Relaxed point defects in CdCu2In2Se5 (C2221)

Each is one defect in a periodic cell, named by the atoms that it adds and removes. Nearby atoms may have rearranged, and its site needn't be the most stable one. Unless it was free, the lattice is the bulk crystal's, which may come from another functional.

One Se vacancy (Cd8Cu16In16Se39, charge +2), relaxed in r2SCAN:
79
Lattice="-11.7279 0 0 -5.864 0 11.7079 -2.932 14.7828 -5.854" pbc="T T T"
Cu -5.85 13.336 -4.377
Cu -11.707 13.385 -4.431
Cu -3.264 10.848 -3.992
Se -10.197 9.082 -3.074
Se -13.146 11.944 -3.096
Se -7.331 11.916 -3.091
Se -4.32 9.015 -2.992
Se -10.42 14.778 -2.935
Se -4.562 14.773 -2.923
Cu -5.874 4.267 -1.476
Cd -8.805 7.404 -1.49
In -11.744 10.452 -1.452
In -5.873 10.47 -1.461
In -8.792 13.359 -1.453
Cu -11.714 4.267 -1.446
Cd -2.96 7.416 -1.382
In -14.651 13.367 -1.449
Se -7.329 2.846 -0.19
Se -1.466 2.876 -0.156
Se -4.514 5.725 -0.089
Se -10.352 5.762 -0.099
Se -10.086 0.031 0.002
Se -4.167 0.052 0.048
Se -13.012 14.779 0.008
Se -7.435 9.038 0.06
Se -13.277 9.061 0.111
Se -16.131 11.909 0.163
Se -10.289 11.919 0.155
In -8.795 4.291 1.408
Cd -5.927 7.368 1.412
Cu -8.831 10.475 1.375
In -11.737 1.453 1.482
In -5.86 1.461 1.477
In -2.925 4.346 1.458
Cd -11.722 7.41 1.456
Cu -14.671 10.507 1.489
Cu -17.599 13.329 1.484
Cu -11.735 13.349 1.477
Se -7.431 11.922 2.704
Se -16.008 8.948 2.787
Se -13.192 11.917 2.775
Se -10.132 9.06 2.865
Se -16.275 14.767 2.928
Se -13.079 5.747 3.013
Se -7.22 5.696 3.004
Se -10.242 2.881 3.087
Se -4.375 2.884 3.088
In -17.179 10.892 3.926
Cd -9.152 7.019 4.094
Cu -8.813 1.414 4.368
Cu -2.955 1.412 4.371
Cu -5.871 4.226 4.395
Cu -11.738 4.258 4.384
Cd -14.623 7.355 4.422
In -11.752 10.446 4.392
In -8.8 13.407 4.421
In -14.557 13.454 4.413
Se -13.205 2.835 5.659
Se -7.345 2.841 5.678
Se -16.218 5.705 5.742
Se -4.222 -0.001 5.86
Se -10.432 5.686 5.863
Se -13.295 9.04 5.939
Se -10.282 11.918 5.983
Se -16.088 11.953 6.002
In -11.724 1.437 7.303
In -5.854 1.436 7.321
In -14.622 4.285 7.299
In -8.788 4.267 7.321
Cu -14.627 10.522 7.285
Cd -11.779 7.415 7.35
Cd -17.295 7.038 7.672
Se -7.497 0.001 8.776
Se -16.112 2.877 8.941
Se -13.119 5.732 8.875
Se -10.266 2.853 8.952
Se -7.329 5.699 8.953
Cu -14.657 1.425 10.215
Cu -8.774 1.449 10.236

One Se vacancy (Cd8Cu16In16Se39, charge -2), relaxed in r2SCAN:
79
Lattice="-11.7279 0 0 -5.864 0 11.7079 -2.932 14.7828 -5.854" pbc="T T T"
Cu -11.625 13.347 -4.447
Cu -5.867 13.326 -4.395
Cu -3.181 10.764 -4.088
Se -10.381 8.924 -3.236
Se -13.131 11.936 -3.098
Se -7.327 11.856 -3.103
Se -4.284 8.978 -2.999
Se -4.551 14.77 -2.938
Cd -8.909 7.414 -1.606
Cu -11.723 4.27 -1.469
Cu -5.876 4.275 -1.477
In -11.708 10.367 -1.51
In -5.876 10.405 -1.453
In -14.663 13.325 -1.459
In -8.782 13.313 -1.462
Cd -2.84 7.34 -1.425
Se -7.343 2.869 -0.163
Se -1.478 2.882 -0.166
Se -10.355 5.756 -0.096
Se -4.51 5.757 -0.107
Se -4.196 0.015 -0.002
Se -7.487 8.984 0.024
Se -13.02 14.77 -0.007
Se -13.212 9.002 0.146
Se -10.263 11.835 0.134
Se -16.112 11.861 0.159
In -11.711 1.44 1.439
Cu -17.568 13.334 1.443
Cu -11.707 13.306 1.441
In -5.841 1.448 1.458
In -8.755 4.4 1.473
In -2.929 4.376 1.453
Cd -5.855 7.424 1.494
Cu -14.651 10.452 1.503
Cu -8.79 10.456 1.512
Cd -11.584 7.418 1.578
Se -7.299 11.907 2.704
Se -13.142 11.866 2.772
Se -7.47 0.006 2.936
Se -16.111 9.097 2.866
Se -16.251 14.757 2.909
Se -10.42 14.779 2.894
Se -13.092 5.761 3.024
Se -9.956 8.941 3.044
Se -10.237 2.883 3.06
Se -4.385 2.902 3.084
Se -7.284 5.822 3.052
Cd -14.739 7.419 4.33
In -8.725 13.323 4.295
Cu -8.791 1.446 4.388
Cu -2.932 1.436 4.371
Cu -11.721 4.275 4.384
Cu -5.861 4.352 4.361
In -11.683 10.375 4.378
In -14.64 13.297 4.418
In -17.99 10.196 4.718
Cd -8.364 7.586 4.957
Se -13.206 2.873 5.684
Se -7.339 2.909 5.681
Se -10.324 5.747 5.704
Se -4.228 0.002 5.836
Se -16.265 5.806 5.789
Se -18.875 14.771 5.835
Se -13.29 9.026 5.937
Se -16.112 11.883 5.963
Se -10.252 11.927 5.959
Cd -18.155 7.563 6.896
Cd -11.716 7.351 7.249
In -11.722 1.449 7.31
In -5.865 1.463 7.289
In -14.682 4.393 7.267
In -8.8 4.396 7.321
Cu -14.735 10.467 7.329
Se -16.092 2.878 8.919
Se -10.243 2.884 8.928
Se -7.177 5.742 8.852
Se -13.106 5.755 8.857
Cu -14.645 1.42 10.214
Cu -8.779 1.437 10.217

One Se vacancy (Cd8Cu16In16Se39, charge -1, atomic moments summing to 0.6 μB), relaxed in r2SCAN:
79
Lattice="-11.7279 0 0 -5.864 0 11.7079 -2.932 14.7828 -5.854" pbc="T T T"
Cu -11.654 13.349 -4.447
Cu -5.873 13.336 -4.386
Cu -3.205 10.767 -4.055
Se -10.37 8.943 -3.209
Se -13.142 11.934 -3.087
Se -7.336 11.862 -3.106
Se -4.295 8.971 -2.987
Se -10.408 14.775 -2.925
Cd -8.897 7.404 -1.601
Cu -11.739 4.311 -1.498
Cu -5.876 4.276 -1.479
In -11.714 10.383 -1.489
In -5.883 10.41 -1.458
In -14.675 13.337 -1.457
In -8.786 13.314 -1.461
Cd -2.834 7.341 -1.428
Se -7.343 2.884 -0.154
Se -1.481 2.892 -0.189
Se -4.49 5.745 -0.112
Se -10.356 5.76 -0.1
Se -7.49 8.991 0.024
Se -13.029 14.773 -0.002
Se -7.161 14.759 0.011
Se -13.217 9.003 0.152
Se -10.259 11.844 0.151
Se -16.126 11.865 0.16
In -11.723 1.461 1.443
Cu -11.715 13.311 1.443
In -5.848 1.442 1.454
In -8.773 4.397 1.479
In -2.925 4.361 1.46
Cd -5.867 7.409 1.451
Cu -14.649 10.461 1.491
Cu -8.786 10.458 1.509
Cu -17.588 13.299 1.484
Cd -11.589 7.414 1.571
Se -16.087 9.061 2.839
Se -7.286 11.842 2.787
Se -13.153 11.869 2.774
Se -1.63 0.004 2.92
Se -16.274 14.763 2.921
Se -10.417 14.766 2.907
Se -13.081 5.754 3.023
Se -7.263 5.816 3.043
Se -9.973 8.957 3.029
Se -10.242 2.888 3.076
Se -4.38 2.879 3.088
Cu -5.861 4.328 4.349
Cd -14.707 7.401 4.341
In -8.737 13.321 4.334
Cu -8.793 1.435 4.384
Cu -2.931 1.433 4.408
Cu -11.684 4.317 4.409
In -11.692 10.385 4.386
In -14.687 13.266 4.407
In -17.872 10.12 4.633
Cd -8.328 7.641 4.852
Se -13.193 2.904 5.686
Se -7.335 2.892 5.674
Se -10.247 5.815 5.697
Se -16.27 5.8 5.763
Se -13.032 14.762 5.838
Se -13.294 9.025 5.94
Se -16.171 11.835 5.977
Se -10.262 11.922 5.982
Cd -18.053 7.62 6.866
Cd -11.713 7.352 7.248
In -11.733 1.451 7.314
In -5.867 1.454 7.299
In -14.693 4.391 7.277
In -8.791 4.381 7.311
Cu -14.726 10.462 7.33
Se -13.103 5.753 8.847
Se -7.171 5.803 8.779
Se -16.107 2.888 8.923
Se -10.242 2.886 8.925
Cu -14.648 1.438 10.225
Cu -8.797 1.421 10.226
Se -15.951 0.005 11.697

One In vacancy (Cd8Cu16In15Se40, charge -3), loosely relaxed in r2SCAN:
79
Lattice="-11.7279 0 0 -5.864 0 11.7079 -2.932 14.7828 -5.854" pbc="T T T"
Cu -11.788 13.423 -4.509
Cu -5.79 13.433 -4.29
Se -7.309 11.922 -3.099
Se -13.173 11.957 -3.091
Se -10.172 9.035 -3
Se -4.295 9.047 -3.015
Se -10.433 14.781 -2.943
In -14.767 13.487 -1.586
Cu -5.857 4.261 -1.467
Cd -2.936 7.364 -1.46
In -11.755 10.485 -1.477
In -5.852 10.479 -1.458
In -8.79 13.379 -1.478
Cu -11.799 4.178 -1.411
Cd -8.816 7.355 -1.43
Se -7.354 2.888 -0.154
Se -1.352 2.728 -0.052
Se -10.358 5.702 -0.09
Se -4.48 5.731 -0.081
Se -4.219 0.007 0.003
Se -13.025 14.765 -0.027
Se -10.209 0.157 0.134
Se -13.274 9.026 0.088
Se -7.411 9.037 0.082
Se -16.098 11.924 0.138
Se -10.254 11.904 0.152
In -2.827 4.209 1.352
In -5.864 1.46 1.459
Cd -11.727 7.341 1.462
Cd -5.862 7.369 1.462
Cu -14.657 10.494 1.46
Cu -8.783 10.498 1.475
Cu -17.587 13.34 1.454
Cu -11.728 13.348 1.458
In -8.91 4.205 1.572
Se -1.518 0.169 2.791
Se -16.041 9.038 2.842
Se -10.178 9.029 2.832
Se -13.191 11.908 2.776
Se -7.342 11.931 2.781
Se -10.421 14.756 2.941
Se -10.377 2.716 2.975
Se -13.1 5.701 3.014
Se -7.259 5.737 2.996
Se -4.379 2.888 3.074
Cu -2.908 1.354 4.305
Cu -8.861 1.497 4.327
Cu -11.654 4.17 4.33
Cu -5.877 4.273 4.373
Cd -14.641 7.355 4.358
Cd -8.797 7.366 4.389
In -17.6 10.478 4.384
In -11.695 10.481 4.406
In -14.662 13.38 4.404
In -8.684 13.481 4.506
Se -13.225 2.861 5.662
Se -7.343 2.861 5.689
Se -16.223 5.746 5.764
Se -10.372 5.723 5.755
Se -4.232 0.016 5.859
Se -13.28 9.031 5.926
Se -7.43 9.047 5.939
Se -16.127 11.905 6.021
Se -10.264 11.946 6.017
In -11.72 1.436 7.274
In -5.875 1.441 7.349
In -14.663 4.301 7.315
In -8.797 4.323 7.315
Cd -17.601 7.394 7.321
Cd -11.716 7.392 7.315
Cu -14.649 10.491 7.326
Cu -8.786 10.543 7.327
Se -13.36 0.01 8.77
Se -10.244 2.847 8.936
Se -13.103 5.746 8.867
Se -7.224 5.725 8.876
Se -16.097 2.855 8.968
Cu -14.691 1.345 10.327
Cu -8.712 1.495 10.296

One In vacancy (Cd8Cu16In15Se40, charge -2, atomic moments summing to 0.8 μB), relaxed in r2SCAN:
79
Lattice="-11.7279 0 0 -5.864 0 11.7079 -2.932 14.7828 -5.854" pbc="T T T"
Cu -11.786 13.424 -4.507
Cu -5.794 13.434 -4.294
Se -7.307 11.924 -3.096
Se -13.174 11.956 -3.09
Se -10.169 9.038 -2.998
Se -4.293 9.044 -3.015
In -14.776 13.467 -1.587
Cu -5.86 4.267 -1.462
Cd -2.939 7.362 -1.458
In -11.756 10.478 -1.475
In -5.852 10.467 -1.456
In -8.793 13.369 -1.476
Cu -11.804 4.2 -1.416
Cd -8.812 7.357 -1.433
Se -7.361 2.885 -0.158
Se -1.351 2.733 -0.079
Se -10.362 5.706 -0.09
Se -4.473 5.718 -0.074
Se -4.215 0.015 0.003
Se -13.035 14.763 -0.028
Se -10.211 0.161 0.134
Se -13.28 9.027 0.088
Se -7.412 9.033 0.086
Se -16.104 11.922 0.14
Se -10.257 11.904 0.155
In -2.82 4.211 1.366
In -5.865 1.466 1.459
Cd -11.727 7.351 1.462
Cd -5.862 7.362 1.461
Cu -14.659 10.496 1.46
Cu -8.781 10.5 1.476
Cu -17.587 13.346 1.452
Cu -11.726 13.35 1.457
In -8.917 4.208 1.561
Se -1.514 0.169 2.788
Se -16.041 9.034 2.838
Se -10.174 9.03 2.834
Se -13.189 11.909 2.773
Se -7.334 11.93 2.78
Se -7.504 0.001 2.908
Se -10.412 14.754 2.94
Se -10.38 2.714 2.993
Se -13.095 5.703 3.017
Se -7.266 5.725 2.991
Se -4.374 2.885 3.081
Cu -2.882 1.363 4.308
Cu -8.859 1.486 4.339
Cu -11.643 4.188 4.329
Cu -5.878 4.276 4.373
Cd -14.643 7.359 4.361
Cd -8.793 7.365 4.386
In -17.599 10.466 4.384
In -11.695 10.476 4.405
In -14.659 13.37 4.403
In -8.675 13.463 4.508
Se -13.21 2.865 5.673
Se -7.349 2.862 5.68
Se -4.224 0.019 5.846
Se -16.225 5.743 5.761
Se -10.371 5.724 5.762
Se -13.284 9.036 5.927
Se -7.432 9.043 5.941
Se -16.13 11.908 6.021
Se -10.264 11.945 6.018
In -11.722 1.427 7.29
In -5.874 1.432 7.335
In -14.662 4.31 7.314
In -8.798 4.323 7.315
Cd -17.594 7.398 7.32
Cd -11.723 7.397 7.316
Cu -14.65 10.496 7.327
Cu -8.786 10.543 7.327
Se -13.369 0.01 8.781
Se -10.244 2.853 8.947
Se -13.101 5.744 8.868
Se -7.226 5.726 8.869
Se -16.109 2.861 8.956
Cu -14.712 1.358 10.321
Cu -8.715 1.491 10.276

One interstitial Se atom (Cd8Cu16In16Se41, charge -2), loosely relaxed in r2SCAN:
81
Lattice="-11.7279 0 0 -5.864 0 11.7079 -2.932 14.7828 -5.854" pbc="T T T"
Cu -11.702 13.307 -4.392
Cu -5.899 13.308 -4.401
Se -10.201 9 -3.053
Se -13.182 11.891 -3.092
Se -7.434 11.975 -3.068
Se -4.575 14.701 -2.908
Se -4.491 9.28 -2.833
Cd -2.816 7.298 -1.645
Cu -5.888 4.296 -1.495
Cd -8.774 7.399 -1.488
In -11.721 10.414 -1.485
In -14.632 13.317 -1.434
In -8.895 13.39 -1.446
In -5.976 10.632 -1.339
Cu -11.399 4.022 -1.171
Se -4.539 5.821 -0.176
Se -1.443 2.787 -0.102
Se -7.327 2.909 -0.121
Se -4.181 0.05 -0.001
Se -10.22 5.747 0.028
Se -13.287 8.997 0.027
Se -7.486 9.071 0.131
Se -10.302 11.887 0.168
Se -16.118 11.995 0.256
In -3.01 4.354 1.327
Cu -14.6 10.496 1.408
In -11.73 1.321 1.464
In -5.865 1.438 1.46
Cd -11.733 7.391 1.461
Cd -5.87 7.444 1.464
Cu -8.847 10.497 1.528
Cu -11.726 13.36 1.459
Cu -17.581 13.49 1.459
In -8.726 4.354 1.6
Se -7.333 12.009 2.663
Se -15.977 9.074 2.792
Se -13.148 11.893 2.76
Se -7.55 0.045 2.916
Se -13.24 5.747 2.901
Se -10.175 8.998 2.892
Se -10.29 2.789 3.03
Se -4.403 2.903 3.048
Se -7.194 5.816 3.106
Cu -12.042 4.042 4.107
Cu -3.033 1.361 4.302
In -17.486 10.635 4.26
Cu -8.797 1.482 4.426
Cu -5.84 4.293 4.423
Cd -14.697 7.398 4.413
In -11.737 10.411 4.412
In -8.829 13.314 4.362
In -14.567 13.385 4.372
Cd -8.918 7.304 4.567
Se -10.703 5.392 5.432
Se -13.351 2.772 5.658
Se -7.375 2.954 5.722
Se -4.317 0.035 5.845
Se -16.252 5.781 5.817
Se -7.244 9.288 5.751
Se -18.886 14.706 5.828
Se -10.094 0.027 5.867
Se -13.259 8.994 5.972
Se -10.28 11.89 6.016
Se -16.026 11.971 5.989
Cd -11.548 7.311 7.199
In -11.708 1.542 7.291
In -5.89 1.539 7.337
In -14.662 4.362 7.312
In -8.792 4.582 7.325
Se -8.785 7.174 7.311
Cu -8.805 10.435 7.32
Cu -14.659 10.462 7.313
Cd -17.775 7.308 7.448
Se -13.273 0.038 8.791
Se -7.497 0.021 8.762
Se -13.079 5.777 8.822
Se -10.223 2.951 8.911
Se -15.969 2.765 8.965
Se -6.89 5.378 9.227
Cu -8.791 1.484 10.197
Cu -14.561 1.366 10.332

One interstitial Se atom (Cd8Cu16In16Se41, charge -1, atomic moments summing to 0.8 μB), loosely relaxed in r2SCAN:
81
Lattice="-11.7279 0 0 -5.864 0 11.7079 -2.932 14.7828 -5.854" pbc="T T T"
Cu -11.71 13.32 -4.393
Cu -5.883 13.322 -4.402
Se -13.186 11.898 -3.099
Se -7.403 11.97 -3.078
Se -10.196 9.019 -3.048
Se -4.44 9.222 -2.885
Se -4.571 14.731 -2.914
Cd -2.831 7.307 -1.6
Cu -5.89 4.288 -1.487
Cd -8.765 7.42 -1.492
In -11.722 10.433 -1.48
In -8.871 13.379 -1.452
In -5.938 10.595 -1.384
In -14.638 13.323 -1.447
Cu -11.394 4.048 -1.132
Se -4.549 5.816 -0.175
Se -1.459 2.809 -0.112
Se -7.335 2.902 -0.127
Se -4.199 0.031 0
Se -10.21 5.775 0.039
Se -13.292 9.017 0.034
Se -7.463 9.082 0.115
Se -10.292 11.897 0.168
Se -16.124 11.982 0.232
In -3.025 4.363 1.336
Cu -14.614 10.504 1.418
In -11.726 1.35 1.47
In -5.869 1.432 1.459
Cd -11.73 7.425 1.463
Cd -5.867 7.454 1.463
Cu -8.829 10.504 1.515
Cu -11.727 13.357 1.458
Cu -17.592 13.463 1.454
In -8.713 4.356 1.593
Se -7.332 11.997 2.691
Se -15.997 9.087 2.806
Se -13.159 11.903 2.76
Se -7.541 0.035 2.919
Se -13.257 5.782 2.885
Se -10.162 9.018 2.885
Se -4.399 2.897 3.046
Se -10.282 2.819 3.056
Se -7.184 5.812 3.099
Cu -12.058 4.088 4.079
Cu -2.997 1.395 4.319
In -17.527 10.6 4.301
Cu -8.8 1.465 4.421
Cu -5.834 4.289 4.408
Cd -14.699 7.427 4.419
In -11.736 10.426 4.405
In -8.823 13.328 4.372
In -14.6 13.378 4.371
Cd -8.895 7.313 4.534
Se -10.72 5.462 5.417
Se -13.314 2.812 5.675
Se -7.348 2.921 5.702
Se -4.288 0.036 5.833
Se -16.247 5.777 5.797
Se -7.291 9.223 5.802
Se -18.889 14.737 5.835
Se -10.097 0.021 5.864
Se -13.259 9.013 5.973
Se -10.277 11.9 6.012
Se -16.055 11.96 5.997
Cd -11.58 7.323 7.223
In -11.725 1.498 7.297
In -5.88 1.49 7.331
In -14.661 4.385 7.313
In -8.799 4.416 7.321
Se -8.763 6.938 7.335
Cu -8.801 10.445 7.308
Cu -14.656 10.476 7.315
Cd -17.723 7.319 7.424
Se -13.316 0.037 8.792
Se -7.501 0.016 8.767
Se -13.078 5.773 8.837
Se -16.015 2.809 8.944
Se -10.243 2.909 8.934
Se -6.864 5.431 9.242
Cu -8.79 1.459 10.219
Cu -14.606 1.403 10.308

One interstitial Cd atom (Cd9Cu16In16Se40, charge +2), relaxed in r2SCAN:
81
Lattice="-11.7279 0 0 -5.864 0 11.7079 -2.932 14.7828 -5.854" pbc="T T T"
Se -13.03 14.777 -5.833
Cu -11.719 13.331 -4.401
Cu -5.855 13.348 -4.41
Se -13.167 11.895 -3.107
Se -7.295 11.918 -3.098
Se -10.16 9.071 -3.028
Se -4.262 9.064 -2.983
Se -10.418 14.775 -2.955
Se -4.542 14.767 -2.947
Cu -5.868 4.273 -1.6
Cu -11.718 4.251 -1.46
In -11.733 10.452 -1.458
In -5.856 10.47 -1.462
In -14.662 13.294 -1.497
In -8.796 13.33 -1.488
Cd -2.93 7.391 -1.431
Cd -8.933 7.555 -1.294
Se -7.329 2.901 -0.193
Se -1.466 2.879 -0.151
Se -10.363 5.726 -0.091
Se -4.494 5.704 -0.144
Se -12.981 14.72 -0.058
Se -7.146 14.743 -0.006
Se -13.271 9.025 0.098
Se -7.371 9.064 0.133
Se -10.243 11.891 0.148
Se -16.106 11.892 0.164
In -5.876 1.449 1.438
Cd -5.819 7.36 1.434
Cu -11.718 13.299 1.442
In -11.712 1.449 1.475
In -8.791 4.341 1.454
In -2.93 4.344 1.454
Cd -11.754 7.358 1.48
Cu -14.648 10.473 1.462
Cu -8.775 10.514 1.475
Cu -17.579 13.303 1.454
Se -13.191 11.9 2.749
Se -16.032 9.026 2.819
Se -10.207 9.065 2.785
Se -7.313 11.908 2.776
Se -10.429 14.732 2.91
Se -7.218 5.728 2.999
Se -16.334 14.716 2.978
Se -10.244 2.889 3.101
Se -4.4 2.886 3.06
Se -13.093 5.709 3.054
Cd -8.645 7.555 4.206
Cu -3.058 1.32 4.253
Cu -8.798 1.408 4.341
Cu -5.872 4.255 4.375
Cd -14.647 7.401 4.359
In -17.564 10.453 4.382
In -11.718 10.475 4.383
In -14.646 13.294 4.414
In -8.782 13.331 4.407
Cu -11.712 4.266 4.465
Se -7.292 2.796 5.641
Se -13.294 2.786 5.727
Se -16.288 5.788 5.702
Se -10.181 5.84 5.76
Se -13.308 9.069 5.91
Se -7.418 9.07 5.94
Se -13.039 14.777 5.853
Se -16.126 11.889 6.029
Se -10.264 11.904 6.02
In -11.731 1.163 7.308
In -5.856 1.36 7.312
In -14.93 4.338 7.322
Cd -11.727 4.331 7.289
In -8.522 4.34 7.302
Cd -17.587 7.45 7.309
Cd -11.713 7.565 7.313
Cu -14.632 10.518 7.331
Cu -8.793 10.509 7.318
Se -10.161 2.787 8.879
Se -13.255 5.837 8.857
Se -7.157 5.788 8.919
Se -16.153 2.794 8.991
Cu -8.669 1.323 10.337
Cu -14.644 1.409 10.298

One interstitial In atom (Cd8Cu16In17Se40, charge +3), relaxed in r2SCAN:
81
Lattice="-11.7279 0 0 -5.864 0 11.7079 -2.932 14.7828 -5.854" pbc="T T T"
Se -13.027 14.781 -5.834
Cu -11.72 13.333 -4.4
Cu -5.851 13.365 -4.407
Se -13.161 11.889 -3.115
Se -7.292 11.927 -3.103
Se -10.15 9.074 -3.03
Se -4.245 9.084 -2.962
Se -10.414 14.775 -2.959
Se -4.53 14.772 -2.94
Cu -5.873 4.264 -1.619
Cu -11.716 4.251 -1.46
In -11.732 10.453 -1.457
In -5.86 10.486 -1.457
In -14.658 13.271 -1.506
In -8.792 13.329 -1.488
Cd -2.932 7.399 -1.411
Cd -8.952 7.591 -1.26
Se -7.331 2.901 -0.198
Se -1.467 2.886 -0.15
Se -4.5 5.694 -0.156
Se -10.353 5.725 -0.102
Se -12.96 14.704 -0.082
Se -7.131 14.741 0.001
Se -13.264 9.026 0.105
Se -7.358 9.066 0.141
Se -10.239 11.892 0.15
Se -16.101 11.892 0.17
In -5.876 1.455 1.442
Cd -5.816 7.348 1.435
Cu -11.718 13.291 1.442
In -11.707 1.452 1.474
In -8.79 4.345 1.453
In -2.932 4.345 1.453
Cd -11.753 7.348 1.475
Cu -14.648 10.468 1.462
Cu -8.776 10.51 1.475
Cu -17.577 13.291 1.461
Se -13.193 11.899 2.744
Se -16.038 9.026 2.813
Se -10.218 9.066 2.777
Se -7.319 11.906 2.777
Se -10.446 14.737 2.915
Se -7.224 5.723 3.007
Se -16.348 14.696 3.001
Se -10.246 2.897 3.105
Se -4.393 2.892 3.066
Se -13.095 5.705 3.057
Cu -3.063 1.31 4.245
Cd -8.626 7.582 4.172
Cu -8.796 1.407 4.324
Cd -14.644 7.409 4.342
Cu -5.87 4.252 4.376
In -17.567 10.451 4.381
In -11.715 10.488 4.376
In -14.644 13.269 4.423
In -8.781 13.332 4.409
Cu -11.725 4.26 4.473
Se -7.28 2.778 5.628
Se -16.307 5.81 5.684
Se -13.296 2.775 5.771
Se -10.187 5.827 5.825
Se -13.325 9.089 5.891
Se -7.432 9.072 5.94
Se -13.051 14.78 5.854
Se -16.136 11.885 6.036
Se -10.269 11.915 6.021
In -11.727 1.052 7.31
In -5.859 1.339 7.312
In -15.025 4.339 7.317
In -11.729 4.312 7.289
In -8.43 4.338 7.306
Cd -17.589 7.472 7.31
Cd -11.712 7.661 7.312
Cu -14.631 10.53 7.335
Cu -8.801 10.52 7.311
Se -10.16 2.78 8.837
Se -13.255 5.829 8.789
Se -7.139 5.807 8.937
Se -16.169 2.778 9
Cu -14.646 1.409 10.299
Cu -8.661 1.314 10.362

One interstitial In atom (Cd8Cu16In17Se40, charge +1), relaxed in r2SCAN:
81
Lattice="-11.7279 0 0 -5.864 0 11.7079 -2.932 14.7828 -5.854" pbc="T T T"
Se -7.161 14.767 -5.835
Cu -11.718 13.317 -4.401
Cu -5.883 13.34 -4.363
Se -13.16 11.914 -3.068
Se -7.311 11.901 -3.052
Se -10.158 9.04 -3.011
Se -4.55 14.746 -2.93
Se -10.45 14.754 -2.911
Se -4.187 9.192 -2.846
In -11.713 10.441 -1.457
In -8.81 13.323 -1.452
Cu -11.67 4.228 -1.4
Cu -5.908 4.236 -1.405
Cd -8.799 7.424 -1.423
Cd -2.888 7.377 -1.4
In -5.861 10.52 -1.359
In -14.651 13.322 -1.447
Se -1.456 2.785 -0.219
Se -7.357 2.835 -0.123
Se -10.332 5.733 -0.077
Se -4.555 5.759 -0.144
Se -13.003 14.746 0.01
Se -7.162 14.759 -0.007
Se -7.406 9.04 0.129
Se -13.258 9.052 0.123
Se -16.107 11.948 0.233
Se -10.251 11.873 0.171
In -3.063 4.194 1.266
In -11.722 1.366 1.428
Cd -11.666 7.413 1.442
In -5.889 1.38 1.48
In -8.791 4.342 1.464
Cd -5.847 7.391 1.49
Cu -14.629 10.518 1.479
Cu -8.781 10.492 1.49
Cu -11.705 13.294 1.454
Cu -17.609 13.366 1.5
Se -13.281 5.721 2.747
Se -16.014 9.054 2.838
Se -13.167 11.905 2.788
Se -7.317 11.905 2.773
Se -10.177 9.05 2.866
Se -10.426 14.75 2.909
Se -7.225 5.723 3.017
Se -10.238 2.812 3.06
Se -4.415 2.849 3.06
Cu -12.259 3.776 3.769
Cu -2.974 1.379 4.332
Cd -8.661 7.487 4.326
Cu -8.786 1.407 4.438
Cu -5.883 4.242 4.377
In -17.553 10.488 4.395
In -11.725 10.467 4.43
In -14.647 13.341 4.398
In -8.81 13.319 4.386
Cd -14.768 7.425 4.466
In -12.605 5.672 5.598
Se -13.279 2.738 5.721
Se -7.335 2.848 5.714
Se -16.347 5.738 5.77
Se -18.878 14.735 5.841
Se -13.262 9.065 6
Se -7.376 9.11 5.954
Se -16.098 11.911 6.032
Se -10.268 11.917 6.043
Se -9.975 6.061 6.13
In -11.675 1.384 7.339
In -5.845 1.407 7.323
Cu -14.636 10.516 7.34
Cu -8.764 10.541 7.318
In -14.742 4.405 7.361
Cd -17.647 7.424 7.367
In -8.654 4.274 7.46
Cd -11.689 7.626 7.659
Se -13.347 0.002 8.8
Se -16.099 2.843 8.96
Se -10.265 2.867 8.969
Se -13.09 5.741 8.967
Se -7.149 5.738 8.991
Cu -8.83 1.375 10.212
Cu -14.653 1.408 10.282

One interstitial In atom (Cd8Cu16In17Se40, charge +2, atomic moments summing to 0.7 μB), relaxed in r2SCAN:
81
Lattice="-11.7279 0 0 -5.864 0 11.7079 -2.932 14.7828 -5.854" pbc="T T T"
Se -13.025 14.781 -5.83
Se -7.177 14.76 -5.84
Cu -11.719 13.328 -4.403
Cu -5.855 13.33 -4.403
Se -13.175 11.898 -3.113
Se -7.302 11.908 -3.096
Se -10.171 9.079 -3.02
Se -4.262 9.066 -2.983
Se -10.424 14.778 -2.961
Se -4.536 14.754 -2.961
Cu -5.853 4.264 -1.625
Cu -11.709 4.254 -1.463
In -11.749 10.454 -1.459
In -5.856 10.47 -1.459
In -14.658 13.296 -1.493
In -8.812 13.321 -1.496
Cd -2.924 7.392 -1.439
Cd -8.94 7.572 -1.277
Se -7.335 2.91 -0.204
Se -4.487 5.699 -0.155
Se -1.442 2.879 -0.135
Se -10.377 5.735 -0.079
Se -12.981 14.728 -0.053
Se -7.161 14.73 -0.018
Se -13.276 9.023 0.1
Se -7.37 9.081 0.146
Se -10.257 11.894 0.144
Se -16.105 11.896 0.165
In -5.889 1.448 1.421
Cd -5.81 7.365 1.418
Cu -11.72 13.306 1.446
In -11.693 1.456 1.494
In -2.927 4.341 1.454
In -8.792 4.356 1.454
Cd -11.763 7.361 1.495
Cu -14.647 10.477 1.461
Cu -8.782 10.529 1.474
Cu -17.578 13.31 1.451
Se -13.19 11.902 2.748
Se -16.026 9.026 2.816
Se -10.207 9.075 2.777
Se -7.306 11.911 2.775
Se -10.42 14.726 2.923
Se -4.418 2.883 3.041
Se -7.203 5.736 2.985
Se -16.331 14.728 2.97
Se -10.241 2.909 3.121
Se -13.097 5.701 3.064
Cu -3.07 1.31 4.231
Cd -8.636 7.566 4.196
Cu -8.802 1.41 4.34
Cu -5.874 4.257 4.374
Cd -14.648 7.4 4.357
In -17.555 10.456 4.377
In -11.717 10.475 4.379
In -14.646 13.298 4.406
In -8.77 13.325 4.411
Cu -11.734 4.262 4.525
Se -13.37 2.717 5.637
Se -7.292 2.797 5.641
Se -16.287 5.785 5.701
Se -10.153 5.877 5.746
Se -13.31 9.07 5.905
Se -7.406 9.078 5.936
Se -16.12 11.892 6.027
Se -10.263 11.901 6.017
In -11.73 1.188 7.304
In -5.857 1.357 7.31
In -14.918 4.322 7.3
In -11.732 4.303 7.309
In -8.523 4.323 7.316
Cd -17.582 7.451 7.309
Cd -11.719 7.571 7.316
Cu -14.637 10.51 7.331
Cu -8.794 10.506 7.311
Se -7.153 5.785 8.915
Se -13.292 5.886 8.885
Se -10.079 2.722 8.96
Se -16.149 2.796 8.981
Cu -14.646 1.411 10.294
Cu -8.656 1.313 10.369
